Relaxed structures from a DFT study of these cases:
- a 2-atom Ru cluster on bare monoclinic HfO2(-111)
- a single Ru adatom on bare monoclinic HfO2(-111)
- a 3-atom Ru cluster on bare monoclinic HfO2(-111)
- a 4-atom Ru cluster on bare monoclinic HfO2(-111)
- a 5-atom Ru cluster on bare monoclinic HfO2(-111)
- a 6-atom Ru cluster on bare monoclinic HfO2(-111)

They can include metastable forms and reference structures, such as a clean host or a free molecule. Learned potentials proposed many of the starting structures, and made any amorphous part.

A slab (Hf36O72Ru4, net moment 4 μB), relaxed in PBEsol with the first 36 atoms held:
112
Lattice="11.8704 0 0 -4.9449 11.0328 0 0 0 27.3" pbc="T T F"
O 7.924 3.174 2
O 2.319 6.852 2
O -3.286 10.529 2
O 10.59 0.416 2.448
O 4.985 4.093 2.448
O -0.62 7.771 2.448
O 4.385 0.5 2.553
O -1.22 4.177 2.553
O 5.045 7.855 2.553
O 8.164 0.628 2.949
Hf 9.442 2.306 2.904
O 2.559 4.306 2.949
Hf 3.837 5.984 2.904
O -3.046 7.983 2.949
Hf -1.768 9.662 2.904
O 1.771 1.988 3.136
O 8.036 5.665 3.136
O 2.431 9.343 3.136
Hf 3.79 2.556 3.16
Hf -1.815 6.234 3.16
Hf 4.451 9.911 3.16
Hf 6.25 0.095 3.445
Hf 0.579 0.316 3.425
Hf 0.645 3.772 3.445
Hf 6.844 3.994 3.425
Hf 6.91 7.45 3.445
Hf 1.239 7.671 3.425
O 5.826 2.098 3.943
O 0.221 5.776 3.943
O 6.486 9.454 3.943
O -0.571 2.208 4.154
O 5.695 5.886 4.154
O 0.09 9.564 4.154
O 8.513 3.06 4.492
O 2.908 6.738 4.492
O -2.697 10.416 4.492
O 3.74 2.886 5.131
O -1.871 6.57 5.132
O 4.387 10.256 5.123
O 6.637 0.189 5.498
O 1.033 3.856 5.493
O 7.288 7.507 5.499
O 0.224 0.275 5.723
O 6.506 3.948 5.724
O 0.888 7.618 5.733
Hf 5.49 2.014 6.024
Hf -0.124 5.696 6.021
Hf 6.138 9.383 6.045
O 4.22 0.431 6.206
O -1.397 4.105 6.17
O 4.876 7.773 6.223
Hf -0.286 2.241 6.274
Hf 5.978 5.917 6.275
Hf 0.384 9.61 6.293
Hf 8.538 3.543 6.489
O 4.02 5.353 6.543
Hf 2.918 7.219 6.489
Hf -2.681 10.869 6.488
O 9.649 1.689 6.608
O -1.547 9.023 6.58
Hf 2.775 3.768 6.727
Hf -2.835 7.456 6.744
Hf 8.382 0.073 6.757
O 1.776 1.83 7.033
O 8.018 5.521 7.092
O 2.407 9.198 7.054
O -3.966 9.278 7.203
O 7.226 1.936 7.284
O 1.604 5.584 7.281
O 4.546 2.922 7.635
O -1.079 6.532 7.644
O 5.107 10.214 7.61
O -0.199 2.822 8.274
O 5.938 6.25 8.319
O 0.391 10.08 8.312
O 8.843 3.594 8.62
O 3.19 7.218 8.596
O -2.322 10.951 8.628
O 2.446 3.677 8.824
O -3.151 7.372 8.822
O 8.019 0.013 8.871
O 0.107 0.163 9.193
Hf 1.519 1.744 9.243
Hf 7.611 2.034 9.329
Hf 7.701 5.498 9.333
Hf 1.983 5.655 9.328
Hf 2.013 9.148 9.364
Hf -3.587 9.395 9.37
O 6.259 8.76 9.497
Hf 4.506 3.263 9.597
Hf -1.12 6.845 9.611
Hf 5.072 10.569 9.647
O 0.886 7.425 9.652
O 5.712 1.515 9.834
Hf -1.213 3.423 9.841
O 6.532 3.852 9.763
Hf 4.942 7.123 9.818
Hf -0.545 10.889 9.929
O 0.127 5.069 9.952
O 9.442 1.653 10.222
O 3.859 5.298 10.245
O -1.533 8.844 10.178
O 3.322 1.774 10.299
O -2.333 5.326 10.317
O 3.898 8.969 10.318
O 0.236 2.287 10.797
O 6.665 6.551 10.82
O 0.995 9.987 10.804
Ru 0.324 0.277 11.319
Ru 6.984 8.58 11.428
Ru -2.563 9.548 11.898
Ru -4.313 10.12 13.24

A slab (Hf36O72Ru4, net moment 6 μB), relaxed in rev-vdW-DF2 with the first 36 atoms held:
112
Lattice="11.8704 0 0 -4.9449 11.0328 0 0 0 27.3" pbc="T T F"
O 7.924 3.174 2
O 2.319 6.852 2
O -3.286 10.529 2
O 10.59 0.416 2.448
O 4.985 4.093 2.448
O -0.62 7.771 2.448
O 4.385 0.5 2.553
O -1.22 4.177 2.553
O 5.045 7.855 2.553
O 8.164 0.628 2.949
Hf 9.442 2.306 2.904
O 2.559 4.306 2.949
Hf 3.837 5.984 2.904
O -3.046 7.983 2.949
Hf -1.768 9.662 2.904
O 1.771 1.988 3.136
O 8.036 5.665 3.136
O 2.431 9.343 3.136
Hf 3.79 2.556 3.16
Hf -1.815 6.234 3.16
Hf 4.451 9.911 3.16
Hf 6.25 0.095 3.445
Hf 0.579 0.316 3.425
Hf 0.645 3.772 3.445
Hf 6.844 3.994 3.425
Hf 6.91 7.45 3.445
Hf 1.239 7.671 3.425
O 5.826 2.098 3.943
O 0.221 5.776 3.943
O 6.486 9.454 3.943
O -0.571 2.208 4.154
O 5.695 5.886 4.154
O 0.09 9.564 4.154
O 8.513 3.06 4.492
O 2.908 6.738 4.492
O -2.697 10.416 4.492
O 3.736 2.888 5.146
O -1.873 6.577 5.148
O 4.385 10.26 5.135
O 6.639 0.191 5.511
O 1.039 3.858 5.508
O 7.298 7.514 5.513
O 0.222 0.272 5.745
O 6.501 3.945 5.746
O 0.883 7.616 5.754
Hf 5.489 2.019 6.046
Hf -0.122 5.7 6.042
Hf 6.141 9.384 6.064
O 4.215 0.43 6.231
O -1.398 4.105 6.186
O 4.875 7.772 6.231
Hf -0.287 2.243 6.299
Hf 5.982 5.917 6.299
Hf 0.383 9.608 6.316
Hf 8.537 3.542 6.515
Hf 2.92 7.215 6.512
Hf -2.683 10.864 6.51
O 9.649 1.682 6.632
O 4.024 5.347 6.569
O -1.551 9.018 6.61
Hf 8.377 0.067 6.776
Hf 2.773 3.76 6.757
Hf -2.842 7.441 6.781
O 1.772 1.826 7.069
O 8.022 5.52 7.115
O 2.409 9.194 7.076
O 7.219 1.932 7.321
O 1.601 5.583 7.319
O -3.976 9.272 7.258
O 5.106 10.2 7.642
O 4.546 2.91 7.68
O -1.081 6.52 7.689
O -0.21 2.818 8.318
O 5.947 6.267 8.354
O 0.394 10.074 8.352
O 3.208 7.224 8.634
O 8.849 3.586 8.658
O -2.331 10.948 8.673
O 8.017 0.006 8.905
O 2.442 3.67 8.868
O -3.161 7.371 8.888
O 0.096 0.166 9.256
Hf 1.498 1.746 9.3
Hf 7.611 2.03 9.378
Hf 7.686 5.5 9.416
Hf 1.994 5.656 9.38
Hf 2.022 9.145 9.42
Hf -3.578 9.393 9.428
O 6.277 8.774 9.596
Hf 4.494 3.254 9.659
Hf -1.116 6.837 9.667
O 0.891 7.427 9.704
Hf 5.065 10.572 9.68
O 6.524 3.837 9.812
O 5.707 1.5 9.882
Hf -1.206 3.421 9.914
Hf 4.973 7.131 9.883
O 0.132 5.071 10.004
Hf -0.542 10.88 9.978
O -1.534 8.844 10.222
O 9.442 1.639 10.294
O 3.858 5.29 10.31
O 3.301 1.757 10.378
O -2.337 5.32 10.399
O 3.902 8.975 10.402
O 0.269 2.319 10.865
O 6.646 6.503 10.885
O 0.999 9.981 10.872
Ru 0.284 0.221 11.47
Ru 7.019 8.723 11.652
Ru -2.486 9.523 12.04
Ru -4.086 10.197 13.533

A slab (Hf36O72Ru5, net moment 2 μB), relaxed in r2SCAN+rVV10 with the first 36 atoms held:
113
Lattice="11.8704 0 0 -4.9449 11.0328 0 0 0 27.3" pbc="T T F"
O 7.924 3.174 2
O 2.319 6.852 2
O -3.286 10.529 2
O 10.59 0.416 2.448
O 4.985 4.093 2.448
O -0.62 7.771 2.448
O 4.385 0.5 2.553
O -1.22 4.177 2.553
O 5.045 7.855 2.553
O 8.164 0.628 2.949
Hf 9.442 2.306 2.904
O 2.559 4.306 2.949
Hf 3.837 5.984 2.904
O -3.046 7.983 2.949
Hf -1.768 9.662 2.904
O 1.771 1.988 3.136
O 8.036 5.665 3.136
O 2.431 9.343 3.136
Hf 3.79 2.556 3.16
Hf -1.815 6.234 3.16
Hf 4.451 9.911 3.16
Hf 6.25 0.095 3.445
Hf 0.579 0.316 3.425
Hf 0.645 3.772 3.445
Hf 6.844 3.994 3.425
Hf 6.91 7.45 3.445
Hf 1.239 7.671 3.425
O 5.826 2.098 3.943
O 0.221 5.776 3.943
O 6.486 9.454 3.943
O -0.571 2.208 4.154
O 5.695 5.886 4.154
O 0.09 9.564 4.154
O 8.513 3.06 4.492
O 2.908 6.738 4.492
O -2.697 10.416 4.492
O 3.74 2.9 5.134
O -1.881 6.577 5.111
O 4.389 10.225 5.138
O 6.64 0.168 5.502
O 1.027 3.826 5.503
O 7.286 7.542 5.492
O 0.238 0.27 5.726
O 6.498 3.936 5.734
O 0.891 7.635 5.722
Hf 5.482 2.027 6.03
Hf 6.139 9.373 6.033
Hf -0.114 5.711 6.059
O 4.213 0.434 6.185
O -1.377 4.096 6.244
Hf -0.289 2.237 6.276
Hf 5.996 5.917 6.28
O 4.888 7.784 6.257
Hf 0.372 9.587 6.276
O 9.622 1.664 6.528
Hf 8.54 3.532 6.486
Hf 2.93 7.179 6.521
Hf -2.668 10.898 6.468
O 4.07 5.346 6.567
O -1.572 9.063 6.586
Hf 8.374 0.081 6.738
Hf -2.835 7.44 6.728
Hf 2.771 3.798 6.755
O 8.038 5.513 7.038
O 1.776 1.845 7.069
O 2.435 9.171 7.076
O 1.661 5.608 7.198
O 7.22 1.91 7.29
O -3.994 9.291 7.283
O -1.163 6.614 7.557
O 5.207 10.291 7.649
O 4.529 2.871 7.651
O -0.324 2.483 8.324
O 6.007 6.313 8.305
O 0.447 10.161 8.284
O 8.85 3.538 8.608
O -2.404 10.945 8.606
O 3.255 7.247 8.717
O 2.442 3.703 8.837
O -3.187 7.361 8.848
O 3.098 11.009 8.836
O -0.086 5.053 9.199
O 0.773 7.535 9.151
Hf 1.459 1.764 9.252
Hf 7.614 1.971 9.339
Hf 7.69 5.436 9.334
Hf 2.094 9.068 9.261
Hf -3.622 9.359 9.328
Hf 1.831 5.689 9.473
Hf 4.509 3.182 9.62
O 6.528 3.743 9.637
Hf -1.155 6.901 9.595
Hf 5.167 10.65 9.612
O 0.266 0.136 9.774
Hf -1.242 3.52 9.808
O 6.322 8.842 9.799
Hf -0.594 10.832 9.819
O 5.728 1.415 9.915
Hf 5.127 7.12 9.913
O 9.482 1.597 10.243
O -1.761 9.015 10.205
O 3.273 1.643 10.305
O 4.148 5.134 10.271
O -2.331 5.321 10.325
O 3.932 9.204 10.462
O 0.422 2.743 10.804
O 6.691 6.301 10.778
O 0.87 9.83 10.823
Ru 3.002 5.82 11.842
Ru 1.263 4.203 11.878
Ru 0.512 6.349 12.077
Ru 3.332 8.116 12.112
Ru 1.1 8.49 12.311

A slab (Hf36O72Ru5, net moment 2 μB), relaxed in r2SCAN+rVV10 with the first 36 atoms held:
113
Lattice="11.8704 0 0 -4.9449 11.0328 0 0 0 27.3" pbc="T T F"
O 7.924 3.174 2
O 2.319 6.852 2
O -3.286 10.529 2
O 10.59 0.416 2.448
O 4.985 4.093 2.448
O -0.62 7.771 2.448
O 4.385 0.5 2.553
O -1.22 4.177 2.553
O 5.045 7.855 2.553
O 8.164 0.628 2.949
Hf 9.442 2.306 2.904
O 2.559 4.306 2.949
Hf 3.837 5.984 2.904
O -3.046 7.983 2.949
Hf -1.768 9.662 2.904
O 1.771 1.988 3.136
O 8.036 5.665 3.136
O 2.431 9.343 3.136
Hf 3.79 2.556 3.16
Hf -1.815 6.234 3.16
Hf 4.451 9.911 3.16
Hf 6.25 0.095 3.445
Hf 0.579 0.316 3.425
Hf 0.645 3.772 3.445
Hf 6.844 3.994 3.425
Hf 6.91 7.45 3.445
Hf 1.239 7.671 3.425
O 5.826 2.098 3.943
O 0.221 5.776 3.943
O 6.486 9.454 3.943
O -0.571 2.208 4.154
O 5.695 5.886 4.154
O 0.09 9.564 4.154
O 8.513 3.06 4.492
O 2.908 6.738 4.492
O -2.697 10.416 4.492
O 3.731 2.873 5.14
O -1.869 6.564 5.133
O 4.382 10.239 5.118
O 6.626 0.184 5.495
O 1.033 3.855 5.499
O 7.293 7.51 5.503
O 0.223 0.275 5.721
O 6.496 3.942 5.728
O 0.892 7.611 5.74
Hf 5.48 2.022 6.037
Hf -0.118 5.699 6.03
Hf 6.15 9.386 6.048
O -1.39 4.106 6.202
O 4.228 0.429 6.258
Hf -0.292 2.238 6.274
Hf 5.982 5.909 6.289
O 4.896 7.771 6.265
Hf 0.383 9.591 6.292
Hf 8.537 3.541 6.485
O 4.023 5.339 6.538
Hf 2.938 7.199 6.485
Hf -2.679 10.881 6.501
O 9.626 1.698 6.565
O -1.55 9.027 6.573
Hf 8.367 0.088 6.725
Hf 2.768 3.745 6.747
Hf -2.83 7.452 6.751
O 1.752 1.836 7.048
O 2.452 9.178 7.032
O 8.022 5.513 7.071
O -3.96 9.294 7.213
O 7.209 1.929 7.285
O 1.621 5.582 7.296
O -1.075 6.544 7.637
O 5.138 10.326 7.571
O 4.54 2.925 7.667
O -0.266 2.698 8.301
O 0.443 9.975 8.31
O 5.938 6.162 8.353
O 8.781 3.579 8.619
O 3.216 7.235 8.618
O -2.379 10.984 8.654
O -3.192 7.309 8.816
O 3.049 11.019 8.841
O 2.435 3.642 8.85
Hf 1.412 1.76 9.337
Hf 7.581 2.017 9.333
Hf 7.715 5.449 9.323
Hf 2.015 5.646 9.347
O 6.204 8.764 9.319
Hf 2.067 9.064 9.307
Hf -3.627 9.343 9.392
O 0.081 0.127 9.481
Hf 4.48 3.265 9.645
Hf -1.101 6.783 9.623
Hf 5.026 10.544 9.578
O 0.924 7.399 9.726
O 5.651 1.48 9.783
O 6.506 3.815 9.828
O 0.124 5.053 9.845
Hf 5.056 7.188 9.832
Hf -1.215 3.4 9.894
O -1.495 8.826 9.899
Hf -0.561 10.872 9.872
O 9.416 1.616 10.215
O 3.88 5.271 10.247
O -2.335 5.271 10.343
O 3.907 8.984 10.348
O 3.228 1.801 10.493
O 0.271 2.46 10.816
O 6.738 6.583 10.855
O 1.104 9.952 10.853
Ru -4.539 10.66 11.517
Ru 7.697 8.291 11.791
Ru 2.655 0.245 11.935
Ru -1.969 8.747 11.878
Ru -0.171 10.009 12.415

A slab (Hf36O72Ru5, net moment 4 μB), relaxed in r2SCAN+rVV10 with the first 36 atoms held:
113
Lattice="11.8704 0 0 -4.9449 11.0328 0 0 0 27.3" pbc="T T F"
O 7.924 3.174 2
O 2.319 6.852 2
O -3.286 10.529 2
O 10.59 0.416 2.448
O 4.985 4.093 2.448
O -0.62 7.771 2.448
O 4.385 0.5 2.553
O -1.22 4.177 2.553
O 5.045 7.855 2.553
O 8.164 0.628 2.949
Hf 9.442 2.306 2.904
O 2.559 4.306 2.949
Hf 3.837 5.984 2.904
O -3.046 7.983 2.949
Hf -1.768 9.662 2.904
O 1.771 1.988 3.136
O 8.036 5.665 3.136
O 2.431 9.343 3.136
Hf 3.79 2.556 3.16
Hf -1.815 6.234 3.16
Hf 4.451 9.911 3.16
Hf 6.25 0.095 3.445
Hf 0.579 0.316 3.425
Hf 0.645 3.772 3.445
Hf 6.844 3.994 3.425
Hf 6.91 7.45 3.445
Hf 1.239 7.671 3.425
O 5.826 2.098 3.943
O 0.221 5.776 3.943
O 6.486 9.454 3.943
O -0.571 2.208 4.154
O 5.695 5.886 4.154
O 0.09 9.564 4.154
O 8.513 3.06 4.492
O 2.908 6.738 4.492
O -2.697 10.416 4.492
O 3.734 2.884 5.136
O -1.86 6.579 5.137
O 4.376 10.251 5.102
O 6.623 0.188 5.489
O 1.041 3.86 5.506
O 7.294 7.495 5.499
O 0.228 0.282 5.722
O 6.505 3.95 5.729
O 0.891 7.614 5.735
Hf 5.482 2.023 6.029
Hf -0.117 5.709 6.038
Hf 6.147 9.382 6.046
O 4.227 0.43 6.249
O -1.387 4.113 6.168
O 4.886 7.769 6.237
Hf -0.283 2.24 6.278
Hf 5.979 5.914 6.286
Hf 0.385 9.598 6.284
Hf 8.553 3.545 6.473
O 4.018 5.353 6.547
Hf 2.935 7.221 6.499
Hf -2.676 10.86 6.501
O 9.647 1.703 6.596
O -1.535 9.016 6.567
Hf 8.369 0.083 6.712
Hf 2.773 3.767 6.742
Hf -2.831 7.461 6.75
O 2.41 9.198 7.042
O 1.785 1.821 7.054
O 8.05 5.52 7.067
O -3.948 9.275 7.175
O 7.225 1.94 7.273
O 1.622 5.608 7.306
O 5.093 10.279 7.52
O 4.544 2.927 7.644
O -1.075 6.542 7.674
O -0.194 2.837 8.28
O 5.963 6.167 8.336
O 0.387 10.022 8.325
O 8.85 3.597 8.613
O 3.243 7.274 8.653
O -2.381 10.876 8.658
O 2.438 3.668 8.841
O -3.161 7.378 8.848
O 3.063 11.025 8.841
O 0.087 0.188 9.152
O 6.17 8.739 9.207
Hf 1.503 1.72 9.252
Hf 7.596 2.017 9.314
Hf 7.744 5.418 9.264
Hf 2.015 5.667 9.355
Hf 2.041 9.149 9.376
Hf -3.755 9.364 9.403
Hf 5.08 10.629 9.546
Hf 4.497 3.246 9.611
Hf -1.118 6.883 9.645
O 6.538 3.798 9.743
O 0.894 7.441 9.652
O 5.7 1.471 9.799
Hf 5.05 7.173 9.845
Hf -1.18 3.433 9.861
Hf -0.547 10.833 9.908
O 0.15 5.088 9.972
O 9.447 1.655 10.186
O 3.877 5.274 10.245
O 3.309 1.717 10.297
O -2.308 5.331 10.32
O -1.594 8.885 10.322
O 3.923 9.031 10.476
O 0.256 2.279 10.818
O 6.716 6.345 10.819
O 1.011 9.986 10.807
Ru 0.212 0.208 11.462
Ru -2.981 9.526 11.87
Ru 7.168 7.922 11.982
Ru 5.501 9.45 11.987
Ru 7.236 10.183 13.567

A slab (Hf36O72Ru5, net moment 4 μB), relaxed in r2SCAN+rVV10 with the first 36 atoms held:
113
Lattice="11.8704 0 0 -4.9449 11.0328 0 0 0 27.3" pbc="T T F"
O 7.924 3.174 2
O 2.319 6.852 2
O -3.286 10.529 2
O 10.59 0.416 2.448
O 4.985 4.093 2.448
O -0.62 7.771 2.448
O 4.385 0.5 2.553
O -1.22 4.177 2.553
O 5.045 7.855 2.553
O 8.164 0.628 2.949
Hf 9.442 2.306 2.904
O 2.559 4.306 2.949
Hf 3.837 5.984 2.904
O -3.046 7.983 2.949
Hf -1.768 9.662 2.904
O 1.771 1.988 3.136
O 8.036 5.665 3.136
O 2.431 9.343 3.136
Hf 3.79 2.556 3.16
Hf -1.815 6.234 3.16
Hf 4.451 9.911 3.16
Hf 6.25 0.095 3.445
Hf 0.579 0.316 3.425
Hf 0.645 3.772 3.445
Hf 6.844 3.994 3.425
Hf 6.91 7.45 3.445
Hf 1.239 7.671 3.425
O 5.826 2.098 3.943
O 0.221 5.776 3.943
O 6.486 9.454 3.943
O -0.571 2.208 4.154
O 5.695 5.886 4.154
O 0.09 9.564 4.154
O 8.513 3.06 4.492
O 2.908 6.738 4.492
O -2.697 10.416 4.492
O 3.734 2.883 5.137
O -1.86 6.579 5.138
O 4.375 10.251 5.102
O 6.622 0.189 5.489
O 1.041 3.859 5.506
O 7.294 7.494 5.499
O 0.228 0.282 5.723
O 6.505 3.95 5.729
O 0.891 7.614 5.735
Hf 5.482 2.023 6.029
Hf -0.117 5.71 6.039
Hf 6.146 9.382 6.047
O -1.387 4.114 6.168
O 4.886 7.77 6.237
O 4.228 0.429 6.251
Hf -0.284 2.24 6.277
Hf 5.979 5.914 6.285
Hf 0.386 9.597 6.284
Hf 8.553 3.545 6.473
O 4.018 5.353 6.546
Hf 2.935 7.221 6.499
Hf -2.676 10.858 6.502
O 9.646 1.705 6.595
O -1.535 9.016 6.566
Hf 8.368 0.083 6.711
Hf 2.773 3.767 6.742
Hf -2.83 7.463 6.751
O 2.411 9.198 7.041
O 1.786 1.819 7.054
O 8.052 5.521 7.068
O -3.949 9.274 7.175
O 7.224 1.939 7.273
O 1.622 5.607 7.307
O 5.092 10.284 7.519
O 4.545 2.927 7.644
O -1.073 6.544 7.675
O -0.193 2.835 8.279
O 5.962 6.161 8.335
O 0.385 10.015 8.328
O 8.85 3.595 8.613
O 3.244 7.273 8.654
O -2.382 10.871 8.66
O 2.439 3.667 8.841
O -3.16 7.38 8.849
O 3.061 11.023 8.841
O 0.082 0.187 9.152
O 6.161 8.735 9.192
Hf 1.503 1.717 9.25
Hf 7.594 2.016 9.314
Hf 7.747 5.415 9.26
Hf 2.016 5.665 9.355
Hf 2.04 9.149 9.381
Hf -3.77 9.359 9.407
Hf 5.074 10.63 9.546
Hf 4.497 3.244 9.611
Hf -1.116 6.883 9.647
O 6.539 3.797 9.744
O 0.897 7.44 9.656
O 5.698 1.469 9.798
Hf 5.048 7.17 9.841
Hf -1.18 3.433 9.86
Hf -0.551 10.828 9.909
O 0.15 5.087 9.972
O 9.446 1.653 10.184
O 3.878 5.273 10.245
O 3.309 1.714 10.297
O -2.308 5.33 10.321
O -1.581 8.882 10.331
O 3.928 9.031 10.48
O 0.257 2.281 10.817
O 6.718 6.343 10.816
O 1.013 9.986 10.809
Ru 0.223 0.214 11.453
Ru -2.962 9.533 11.866
Ru 7.189 7.924 11.956
Ru 5.521 9.448 11.981
Ru 7.263 10.195 13.557

A slab (Hf36O72Ru5, net moment 2 μB), relaxed in PBEsol with the first 36 atoms held:
113
Lattice="11.8704 0 0 -4.9449 11.0328 0 0 0 27.3" pbc="T T F"
O 7.924 3.174 2
O 2.319 6.852 2
O -3.286 10.529 2
O 10.59 0.416 2.448
O 4.985 4.093 2.448
O -0.62 7.771 2.448
O 4.385 0.5 2.553
O -1.22 4.177 2.553
O 5.045 7.855 2.553
O 8.164 0.628 2.949
Hf 9.442 2.306 2.904
O 2.559 4.306 2.949
Hf 3.837 5.984 2.904
O -3.046 7.983 2.949
Hf -1.768 9.662 2.904
O 1.771 1.988 3.136
O 8.036 5.665 3.136
O 2.431 9.343 3.136
Hf 3.79 2.556 3.16
Hf -1.815 6.234 3.16
Hf 4.451 9.911 3.16
Hf 6.25 0.095 3.445
Hf 0.579 0.316 3.425
Hf 0.645 3.772 3.445
Hf 6.844 3.994 3.425
Hf 6.91 7.45 3.445
Hf 1.239 7.671 3.425
O 5.826 2.098 3.943
O 0.221 5.776 3.943
O 6.486 9.454 3.943
O -0.571 2.208 4.154
O 5.695 5.886 4.154
O 0.09 9.564 4.154
O 8.513 3.06 4.492
O 2.908 6.738 4.492
O -2.697 10.416 4.492
O 3.739 2.893 5.133
O -1.884 6.576 5.109
O 4.388 10.225 5.139
O 6.639 0.169 5.502
O 1.025 3.826 5.5
O 7.282 7.544 5.49
O 0.239 0.271 5.722
O 6.5 3.933 5.731
O 0.893 7.635 5.717
Hf 5.481 2.022 6.025
Hf -0.121 5.706 6.049
Hf 6.134 9.37 6.026
O 4.212 0.432 6.186
O -1.382 4.092 6.233
Hf -0.287 2.24 6.275
Hf 5.998 5.918 6.277
O 4.886 7.782 6.256
Hf 0.376 9.588 6.276
O 9.624 1.664 6.531
Hf 8.537 3.528 6.486
Hf 2.925 7.178 6.521
Hf -2.673 10.896 6.465
O 4.07 5.348 6.561
O -1.573 9.067 6.585
Hf 8.375 0.079 6.746
Hf -2.838 7.446 6.725
Hf 2.776 3.801 6.754
O 8.034 5.512 7.037
O 1.773 1.847 7.07
O 2.432 9.171 7.08
O 1.658 5.604 7.185
O 7.225 1.905 7.291
O -3.996 9.293 7.278
O -1.169 6.621 7.543
O 4.534 2.875 7.643
O 5.204 10.285 7.647
O -0.319 2.494 8.325
O 6.001 6.306 8.305
O 0.449 10.164 8.284
O 8.851 3.54 8.612
O -2.411 10.951 8.605
O 3.247 7.237 8.714
O 2.454 3.709 8.833
O -3.196 7.363 8.841
O 3.097 10.997 8.844
O 0.754 7.542 9.118
Hf 1.461 1.765 9.244
O -0.112 5.05 9.156
Hf 7.621 1.969 9.335
Hf 7.689 5.431 9.327
Hf 2.085 9.053 9.267
Hf -3.626 9.364 9.32
Hf 1.791 5.692 9.444
Hf 4.514 3.174 9.616
O 6.534 3.736 9.636
Hf -1.17 6.908 9.58
Hf 5.163 10.642 9.61
O 0.259 0.141 9.763
Hf -1.241 3.523 9.809
O 6.321 8.843 9.803
Hf -0.599 10.835 9.811
O 5.731 1.413 9.914
Hf 5.131 7.113 9.918
O 9.487 1.592 10.234
O -1.767 9.017 10.19
O 3.277 1.641 10.295
O 4.197 5.11 10.321
O -2.329 5.326 10.325
O 3.932 9.187 10.473
O 0.432 2.747 10.811
O 6.699 6.299 10.773
O 0.852 9.834 10.832
Ru 1.282 4.22 11.828
Ru 2.997 5.821 11.783
Ru 0.485 6.35 11.991
Ru 3.319 8.071 12.076
Ru 1.091 8.461 12.246

A slab (Hf36O72Ru5, net moment 2 μB), relaxed in rev-vdW-DF2 with the first 36 atoms held:
113
Lattice="11.8704 0 0 -4.9449 11.0328 0 0 0 27.3" pbc="T T F"
O 7.924 3.174 2
O 2.319 6.852 2
O -3.286 10.529 2
O 10.59 0.416 2.448
O 4.985 4.093 2.448
O -0.62 7.771 2.448
O 4.385 0.5 2.553
O -1.22 4.177 2.553
O 5.045 7.855 2.553
O 8.164 0.628 2.949
Hf 9.442 2.306 2.904
O 2.559 4.306 2.949
Hf 3.837 5.984 2.904
O -3.046 7.983 2.949
Hf -1.768 9.662 2.904
O 1.771 1.988 3.136
O 8.036 5.665 3.136
O 2.431 9.343 3.136
Hf 3.79 2.556 3.16
Hf -1.815 6.234 3.16
Hf 4.451 9.911 3.16
Hf 6.25 0.095 3.445
Hf 0.579 0.316 3.425
Hf 0.645 3.772 3.445
Hf 6.844 3.994 3.425
Hf 6.91 7.45 3.445
Hf 1.239 7.671 3.425
O 5.826 2.098 3.943
O 0.221 5.776 3.943
O 6.486 9.454 3.943
O -0.571 2.208 4.154
O 5.695 5.886 4.154
O 0.09 9.564 4.154
O 8.513 3.06 4.492
O 2.908 6.738 4.492
O -2.697 10.416 4.492
O 3.734 2.896 5.148
O -1.887 6.575 5.125
O 4.383 10.223 5.154
O 6.643 0.17 5.516
O 1.03 3.827 5.515
O 7.288 7.545 5.504
O 0.234 0.266 5.742
O 0.891 7.633 5.738
O 6.495 3.932 5.753
Hf 5.48 2.025 6.046
Hf 6.137 9.371 6.048
Hf -0.118 5.709 6.071
O 4.208 0.431 6.204
Hf -0.288 2.238 6.298
O -1.383 4.091 6.26
Hf 5.997 5.92 6.304
O 4.882 7.781 6.281
Hf 0.374 9.59 6.299
O 9.62 1.658 6.543
Hf 8.532 3.523 6.508
Hf 2.921 7.171 6.542
Hf -2.677 10.888 6.487
O 4.067 5.341 6.587
O -1.574 9.058 6.606
Hf 8.373 0.071 6.773
Hf 2.769 3.79 6.785
Hf -2.837 7.431 6.759
O 1.77 1.841 7.099
O 8.033 5.509 7.066
O 2.429 9.167 7.111
O 1.651 5.6 7.234
O 7.214 1.899 7.33
O -4.001 9.283 7.32
O -1.16 6.605 7.59
O 4.53 2.861 7.688
O 5.209 10.28 7.69
O 5.997 6.305 8.348
O 0.436 10.154 8.326
O -0.334 2.473 8.366
O 8.849 3.534 8.645
O -2.408 10.943 8.641
O 3.253 7.244 8.757
O 2.438 3.692 8.88
O -3.191 7.351 8.893
O 3.097 10.994 8.887
O -0.097 5.039 9.249
O 0.764 7.527 9.199
Hf 1.453 1.758 9.299
Hf 2.086 9.056 9.315
Hf 7.612 1.964 9.39
Hf 7.681 5.432 9.39
Hf -3.626 9.354 9.376
Hf 1.824 5.675 9.525
Hf -1.162 6.889 9.649
Hf 4.502 3.169 9.671
O 6.522 3.736 9.696
Hf 5.159 10.635 9.669
O 0.259 0.132 9.839
O 6.316 8.832 9.847
Hf -1.252 3.505 9.87
Hf -0.604 10.823 9.878
O 5.726 1.404 9.975
Hf 5.111 7.113 9.972
O 9.474 1.59 10.314
O 4.139 5.121 10.34
O -1.771 9.009 10.27
O 3.264 1.631 10.371
O -2.337 5.306 10.404
O 3.923 9.176 10.538
O 6.682 6.29 10.844
O 0.428 2.743 10.875
O 0.872 9.831 10.892
Ru 1.273 4.214 11.943
Ru 2.994 5.824 11.904
Ru 0.471 6.367 12.109
Ru 3.339 8.087 12.213
Ru 1.091 8.487 12.367
